Relaxed point defects in Cs4GeSiAs4 (I222)

Each is one defect in a periodic cell, named by the atoms that it adds and removes. Nearby atoms may have rearranged, and its site needn't be the most stable one. Unless it was free, the lattice is the bulk crystal's, which may come from another functional.

Cs in place of one As atom (As19Cs21Ge5Si5, charge +2), loosely relaxed in r2SCAN:
50
Lattice="-3.836 7.3222 9.8264 3.836 7.3222 -9.8264 -11.5081 7.3222 -3.2755" pbc="T T T"
Cs -6.335 12.438 -10.765
Si -8.072 15.174 -9.472
As -9.001 13.458 -8.253
As 2.762 8.64 -8.175
Cs -1.25 9.457 -8.236
Cs -4.733 12.36 -7.572
Si -3.865 7.385 -6.609
Ge -7.61 14.586 -6.498
As -10.282 8.801 -5.117
As -2.705 8.754 -5.023
Cs -6.466 9.395 -4.96
Cs -1.352 5.208 -4.893
Cs -10.304 12.552 -4.928
As -8.8 15.99 -4.885
As -6.488 13.223 -4.827
Cs -2.365 12.516 -4.736
Cs 0.98 9.681 -4.595
Ge -3.864 7.376 -3.338
Si -7.648 14.625 -3.289
Cs -6.075 5.049 -1.756
Cs -8.982 9.53 -1.761
As -5.171 8.624 -1.658
Cs -5.112 12.501 -1.653
As -8.754 13.196 -1.722
As -1.067 13.365 -1.697
As -6.543 16.029 -1.726
Cs -10.516 16.092 -1.741
As -2.6 6.099 -1.626
Cs -1.53 9.588 -1.629
Si -3.893 7.379 -0.06
Ge -7.673 14.663 -0.037
As -5.064 6.025 1.537
As -2.747 8.764 1.534
Cs -10.137 12.471 1.498
Cs -2.768 12.75 1.524
Cs -12.873 16.892 1.537
As -10.15 8.573 1.621
Cs -6.393 9.543 1.597
As -8.922 16.011 1.592
Cs -1.448 5.117 1.651
As -6.475 13.369 1.661
Ge -3.89 7.388 3.218
Cs -12.58 12.562 4.624
As -8.84 13.313 4.794
As -2.589 6.107 4.872
As -5.113 8.672 4.912
Cs -8.872 9.435 4.939
Ge -14.917 14.549 6.408
Si -3.808 7.411 6.477
Cs -6.27 9.467 8.214

Cs in place of one As atom (As19Cs21Ge5Si5, charge +4), loosely relaxed in r2SCAN:
50
Lattice="-3.836 7.3222 9.8264 3.836 7.3222 -9.8264 -11.5081 7.3222 -3.2755" pbc="T T T"
Si -7.856 15.019 -9.469
As -8.817 13.322 -8.303
As 2.947 8.702 -8.154
Cs -1.358 9.521 -8.179
Cs -4.9 12.448 -7.888
Si -3.853 7.349 -6.569
Ge -7.575 14.582 -6.479
As -10.346 8.852 -5.17
As -2.681 8.695 -4.966
Cs -6.372 9.427 -4.952
Cs -10.272 12.598 -4.917
As -6.393 13.237 -4.86
As -8.772 15.963 -4.868
Cs -1.365 5.168 -4.825
Cs -2.484 12.507 -4.841
Cs 1.036 9.532 -4.657
Ge -3.864 7.337 -3.283
Si -7.582 14.592 -3.287
Cs -6.122 5.073 -1.68
Cs -8.794 9.555 -1.678
As -8.662 13.139 -1.73
Cs -10.472 15.937 -1.719
As -6.516 16.017 -1.719
As -2.626 6.046 -1.561
As -5.142 8.607 -1.595
Cs -1.495 9.486 -1.637
Cs -5.069 12.438 -1.631
As -0.948 13.203 -1.596
Cs -10.404 19.64 -1.573
Ge 0.003 0.308 -0.312
Si -3.882 7.366 0.008
Ge -7.63 14.633 -0.023
Cs -10.088 12.506 1.481
Cs -12.73 16.789 1.501
Cs -1.381 5.118 1.627
As -5.052 6.023 1.623
As -2.72 8.75 1.599
Cs -2.879 12.83 1.634
As -8.881 15.987 1.609
As -10.212 8.727 1.686
Cs -6.324 9.559 1.686
As -6.463 13.341 1.696
Ge -3.82 7.337 3.275
Cs -12.478 12.457 4.618
As -8.849 13.297 4.843
As -2.534 5.966 4.896
Cs -8.852 9.438 4.918
As -4.989 8.612 5.05
Si -3.721 7.221 6.484
Cs -6.543 9.543 8.14

Cs in place of one As atom (As19Cs21Ge5Si5, charge +1, atomic moments summing to 0.4 μB), loosely relaxed in r2SCAN:
50
Lattice="-3.836 7.3222 9.8264 3.836 7.3222 -9.8264 -11.5081 7.3222 -3.2755" pbc="T T T"
Cs -6.411 12.617 -10.652
Si -8.192 15.39 -9.406
As 2.762 8.681 -8.26
As -8.998 13.452 -8.274
Cs -1.217 9.421 -8.236
Cs -4.67 12.28 -7.477
Ge -7.584 14.574 -6.552
As -10.294 8.815 -5.124
As -2.745 8.755 -5.042
Cs -10.27 12.556 -4.962
Cs -1.331 5.207 -4.894
Cs -6.512 9.405 -4.946
As -8.768 15.998 -4.902
Cs -2.349 12.529 -4.754
As -6.477 13.231 -4.825
Cs 0.866 9.731 -4.541
Ge -3.879 7.374 -3.345
Si -7.634 14.63 -3.292
Cs -6.134 5.064 -1.754
As -5.166 8.625 -1.655
Cs -8.987 9.495 -1.719
As -8.756 13.187 -1.731
As -1.07 13.348 -1.723
As -6.525 16.022 -1.711
Cs -10.502 16.15 -1.745
As -2.612 6.089 -1.647
Cs -1.514 9.571 -1.624
Cs -5.099 12.487 -1.637
Si -3.886 7.367 -0.065
Ge -7.662 14.631 -0.038
As -5.042 6.005 1.532
As -2.727 8.76 1.515
Cs -10.168 12.356 1.525
Cs -2.7 12.798 1.532
Cs -12.863 16.91 1.535
Cs -1.387 5.132 1.628
As -9.986 8.379 1.562
Cs -6.405 9.514 1.602
As -8.961 15.95 1.577
As -6.469 13.342 1.669
Ge -3.871 7.385 3.205
Si -7.721 14.679 3.21
Cs -12.643 12.584 4.654
As -8.877 13.316 4.799
As -2.554 6.13 4.857
As -5.098 8.664 4.896
Cs -8.886 9.44 4.906
Ge -14.962 14.584 6.445
Si -3.798 7.413 6.476
Cs -6.271 9.452 8.204

Ge in place of one Cs atom (As20Cs19Ge6Si5, charge +1), loosely relaxed in r2SCAN:
50
Lattice="-3.836 7.3222 9.8264 3.836 7.3222 -9.8264 -11.5081 7.3222 -3.2755" pbc="T T T"
As -6.314 13.516 -11.362
Si -7.79 14.59 -9.737
Cs -1.295 9.558 -8.234
As -8.911 13.218 -8.228
Cs -5.06 12.491 -8.102
Si -3.8 7.376 -6.577
Ge -7.671 14.539 -6.519
As -10.294 8.639 -5.013
As -2.607 8.69 -4.978
Cs -1.295 5.169 -4.907
Cs -2.58 12.504 -4.915
As -6.444 13.276 -4.868
As -8.812 15.985 -4.939
Cs 1.18 9.47 -4.849
Cs -10.203 12.377 -4.777
Cs -6.558 9.394 -4.649
Ge -3.777 7.318 -3.302
Si -7.605 14.696 -3.296
Cs -6.333 5.259 -1.719
As -1.187 13.267 -1.665
As -8.827 13.404 -1.719
As -6.383 16.038 -1.743
As -2.592 5.967 -1.59
As -4.937 8.673 -1.616
Cs -1.264 9.406 -1.644
Cs -5.214 12.424 -1.618
Cs -10.145 16.857 -1.643
Ge -9.689 8.728 -1.092
Si -3.802 7.33 -0.019
Ge -7.608 14.725 -0.035
Cs -6.562 9.425 1.398
As -10.463 8.773 1.521
Cs -10.06 12.498 1.473
As -5.045 6.012 1.561
As -2.669 8.707 1.59
Cs -2.614 12.503 1.553
Cs -12.739 16.679 1.601
As -0.791 1.522 1.687
Cs -1.24 5.315 1.694
As -6.394 13.39 1.652
As -8.833 16.037 1.663
Ge -3.868 7.343 3.257
Cs -8.884 9.476 4.837
Cs -12.666 12.538 4.796
As -8.831 13.328 4.814
As -2.676 5.95 4.93
As -5.053 8.653 4.963
Ge -15.284 14.638 6.448
Si -3.846 7.293 6.517
Cs -6.384 9.479 8.158

Ge in place of one As atom (As39Cs40Ge11Si10, charge -1), relaxed in r2SCAN:
100
Lattice="7.672 -14.6445 0 15.3441 0 6.5509 -11.5081 -7.3222 9.8264" pbc="T T T"
Cs 10.265 -12.538 1.611
As 2.637 -8.673 1.585
As 5.019 -5.978 1.588
As 6.471 -13.291 1.685
Cs 6.395 -9.45 1.659
Cs 1.271 -5.194 1.663
As 1.174 -1.347 1.692
Si 7.659 -14.64 3.274
Ge 3.834 -7.327 3.274
Cs 2.539 -16.781 4.939
As 6.471 -15.987 4.863
As 1.194 -13.292 4.885
As 8.851 -13.293 4.86
As 16.497 -13.262 4.9
Cs 5.092 -12.515 4.937
Cs 12.835 -12.536 4.896
Cs 8.96 -9.451 4.882
Cs 1.242 -9.45 4.902
As -2.658 -8.643 4.943
As 10.317 -5.984 4.95
Cs -1.305 -5.195 4.891
Cs 14.05 -5.188 4.88
Cs 6.403 -5.142 4.866
Cs 2.586 -2.116 4.933
Cs 10.17 -2.097 4.902
As 6.456 -1.324 4.905
As 5.033 -8.667 4.961
As 12.709 -8.675 4.965
As 2.647 -5.977 4.963
Ge 7.666 -14.641 6.549
Ge 23.01 -14.641 6.549
Si -3.863 -7.288 6.534
Si 11.508 -7.324 6.538
Ge 0.003 -14.647 6.563
Ge 15.317 -14.614 6.571
Si 3.844 -7.319 6.55
Si 19.175 -7.322 6.552
As 2.661 -8.671 8.135
As 10.309 -8.668 8.117
As -5.064 -8.636 8.091
As 5.032 -5.966 8.132
As 12.702 -5.968 8.112
As -2.681 -5.94 8.103
Cs 12.739 -2.125 8.146
Cs -2.547 -16.776 8.162
Cs 5.108 -16.797 8.172
Cs 12.812 -16.756 8.16
As 1.204 -15.999 8.24
As 8.86 -15.986 8.238
As -1.192 -13.306 8.248
As 6.48 -13.29 8.239
Cs -5.105 -12.456 8.188
Cs 2.539 -12.511 8.168
Cs 10.262 -12.507 8.158
Cs 17.869 -12.519 8.16
Cs 14.049 -9.461 8.212
Cs -1.34 -9.423 8.239
Cs 6.414 -9.441 8.212
Cs 1.23 -5.222 8.225
Cs 8.956 -5.165 8.188
Cs 1.334 -19.86 8.255
As 16.522 -15.971 8.26
As 14.133 -13.275 8.289
Si 0.008 -14.66 9.824
Si 7.673 -14.637 9.827
Si 15.334 -14.632 9.847
Ge 3.849 -7.319 9.825
Ge 11.502 -7.31 9.801
Ge -3.789 -7.383 9.856
Cs 6.34 -19.877 11.444
As -1.171 -16.014 11.411
As 6.486 -15.986 11.413
As 14.146 -15.987 11.432
As 1.215 -13.334 11.412
As 8.867 -13.29 11.414
Cs 1.266 -9.476 11.432
Cs -6.364 -9.433 11.428
Cs 8.975 -9.433 11.433
Cs 6.431 -5.185 11.445
As 2.635 -20.633 11.506
Cs 2.565 -16.824 11.488
Cs 10.234 -16.773 11.489
Cs -2.555 -12.546 11.484
Cs 5.114 -12.513 11.491
Cs 12.795 -12.487 11.516
Ge -2.583 -8.766 11.522
As 5.047 -8.659 11.516
As 2.662 -5.97 11.51
As 10.303 -5.954 11.462
Ge 0.011 -14.661 13.1
Ge 7.677 -14.639 13.101
Si -3.814 -7.361 13.077
Si 3.84 -7.321 13.1
As 12.692 -20.613 14.691
Cs 8.896 -19.862 14.748
Cs 5.108 -16.794 14.706
As 2.65 -8.672 14.686
As 8.869 -15.983 14.792
As 6.481 -13.295 14.789
Cs 6.432 -9.431 14.765

One Cs vacancy (As40Cs39Ge10Si10, charge -1), relaxed in r2SCAN:
99
Lattice="7.672 -14.6445 0 15.3441 0 6.5509 -11.5081 -7.3222 9.8264" pbc="T T T"
As 2.651 -8.671 1.582
As 5.029 -5.967 1.583
As 6.45 -13.305 1.691
Cs 6.447 -9.471 1.66
Cs 1.29 -5.185 1.663
As 1.212 -1.323 1.689
Si 7.697 -14.615 3.262
Ge 3.844 -7.324 3.266
Cs 12.612 -12.575 4.699
Cs 9.028 -9.544 4.795
As 6.48 -15.99 4.852
As 1.189 -13.29 4.862
As 8.853 -13.304 4.885
As 16.551 -13.286 4.879
Cs 5.124 -12.527 4.932
Cs 1.274 -9.446 4.866
Cs -1.291 -5.192 4.886
Cs 6.399 -5.195 4.88
Cs 14.063 -5.185 4.905
Cs 2.551 -2.114 4.926
As 6.51 -1.347 4.857
Cs 2.547 -16.781 4.956
As -2.659 -8.665 4.974
As 5.034 -8.67 4.952
As 12.713 -8.64 4.97
As 2.645 -5.979 4.953
As 10.301 -5.973 4.971
Cs 10.253 -2.108 4.97
Ge 7.667 -14.655 6.549
Si 3.839 -7.325 6.539
Ge 0 -14.634 6.557
Ge 15.343 -14.627 6.551
Si -3.849 -7.309 6.568
Si 11.497 -7.314 6.557
Cs 10.235 -12.53 8.147
As 2.646 -8.672 8.118
As 10.298 -8.66 8.139
As -2.64 -5.963 8.136
As 5.028 -5.977 8.127
Cs 5.102 -16.771 8.176
Cs 12.783 -16.766 8.155
As 1.213 -15.957 8.245
As 16.53 -15.985 8.245
As -1.197 -13.288 8.24
As 14.146 -13.289 8.233
Cs -5.111 -12.514 8.17
Cs 2.568 -12.509 8.16
Cs 17.911 -12.528 8.173
Cs 14.042 -9.467 8.197
Cs -1.268 -9.442 8.204
Cs 6.413 -9.447 8.186
As -5.02 -8.665 8.16
As 12.688 -5.976 8.153
Cs 1.285 -5.192 8.196
Cs 8.948 -5.185 8.223
Cs 12.817 -2.113 8.173
Cs -2.481 -16.853 8.255
As 8.862 -16.003 8.252
As 6.471 -13.314 8.253
Cs 1.076 -19.894 8.501
Ge -3.792 -21.916 9.844
Si 7.672 -14.655 9.833
Si -7.667 -14.645 9.826
Si 0.013 -14.612 9.837
Si 15.339 -14.637 9.826
Ge -3.782 -7.33 9.835
Ge 3.836 -7.329 9.816
Ge 11.489 -7.319 9.841
Cs 6.442 -19.839 11.447
As -1.177 -15.951 11.417
As 6.482 -15.998 11.427
As 14.152 -15.983 11.421
As 1.225 -13.275 11.421
As 8.869 -13.304 11.418
Cs 1.28 -9.448 11.441
Cs -6.437 -9.329 11.446
As 2.779 -20.598 11.525
Cs 2.484 -16.822 11.494
Cs 10.257 -16.766 11.518
Cs -2.563 -12.512 11.489
Cs 5.117 -12.527 11.498
Cs 12.781 -12.52 11.488
Cs 8.94 -9.45 11.46
As -2.595 -8.695 11.521
As 5.025 -8.678 11.5
As 2.636 -5.985 11.494
As 10.297 -5.974 11.541
Cs 6.401 -5.201 11.453
Ge 0.009 -14.614 13.102
Ge 7.677 -14.65 13.108
Si -3.774 -7.33 13.108
Si 3.826 -7.329 13.098
As 12.682 -20.611 14.652
Cs 5.099 -16.775 14.708
As 2.652 -8.656 14.707
Cs 8.962 -19.844 14.777
As 8.872 -15.992 14.798
As 6.481 -13.301 14.792
Cs 6.386 -9.431 14.783
